Relaxed crystal structures

Pd4AgInSi (P4/mmm), relaxed in r2SCAN:
{"group": "P4/mmm", "cell": {"a": 4.021, "c": 6.919}, "sites": [["Ag", "1a", 0, 0, 0], ["Pd", "4i", 0, 0.5, 0.2964], ["In", "1c", 0.5, 0.5, 0], ["Si", "1b", 0, 0, 0.5]]}

Pd5InSb (P4/mmm), relaxed in r2SCAN:
{"group": "P4/mmm", "cell": {"a": 4.076, "c": 7.283}, "sites": [["Pd", "1a", 0, 0, 0], ["Pd", "4i", 0, 0.5, 0.2686], ["In", "1c", 0.5, 0.5, 0], ["Sb", "1b", 0, 0, 0.5]]}

YbRhIn5 (P4/mmm), relaxed in r2SCAN:
{"group": "P4/mmm", "cell": {"a": 4.613, "c": 7.479}, "sites": [["Yb", "1a", 0, 0, 0], ["In", "4i", 0, 0.5, 0.3005], ["In", "1c", 0.5, 0.5, 0], ["Rh", "1b", 0, 0, 0.5]]}

Pd4CuInGe (P4/mmm), relaxed in r2SCAN:
{"group": "P4/mmm", "cell": {"a": 4.017, "c": 6.821}, "sites": [["Cu", "1a", 0, 0, 0], ["Pd", "4i", 0, 0.5, 0.2795], ["In", "1c", 0.5, 0.5, 0], ["Ge", "1b", 0, 0, 0.5]]}

RhPd4InSe (P4/mmm), relaxed in r2SCAN:
{"group": "P4/mmm", "cell": {"a": 3.984, "c": 7.195}, "sites": [["Rh", "1a", 0, 0, 0], ["Pd", "4i", 0, 0.5, 0.2767], ["In", "1c", 0.5, 0.5, 0], ["Se", "1b", 0, 0, 0.5]]}

Ni4CuInGe (P4/mmm), relaxed in r2SCAN:
{"group": "P4/mmm", "cell": {"a": 3.78, "c": 6.379}, "sites": [["Cu", "1a", 0, 0, 0], ["Ni", "4i", 0, 0.5, 0.2856], ["In", "1c", 0.5, 0.5, 0], ["Ge", "1b", 0, 0, 0.5]]}

Ni5InGe (P4/mmm), relaxed in r2SCAN:
{"group": "P4/mmm", "cell": {"a": 3.725, "c": 6.471}, "sites": [["Ni", "1a", 0, 0, 0], ["Ni", "4i", 0, 0.5, 0.2845], ["In", "1c", 0.5, 0.5, 0], ["Ge", "1b", 0, 0, 0.5]]}

Ni4PdInP (P4/mmm), relaxed in r2SCAN:
{"group": "P4/mmm", "cell": {"a": 3.72, "c": 6.493}, "sites": [["Pd", "1a", 0, 0, 0], ["Ni", "4i", 0, 0.5, 0.3075], ["In", "1c", 0.5, 0.5, 0], ["P", "1b", 0, 0, 0.5]]}
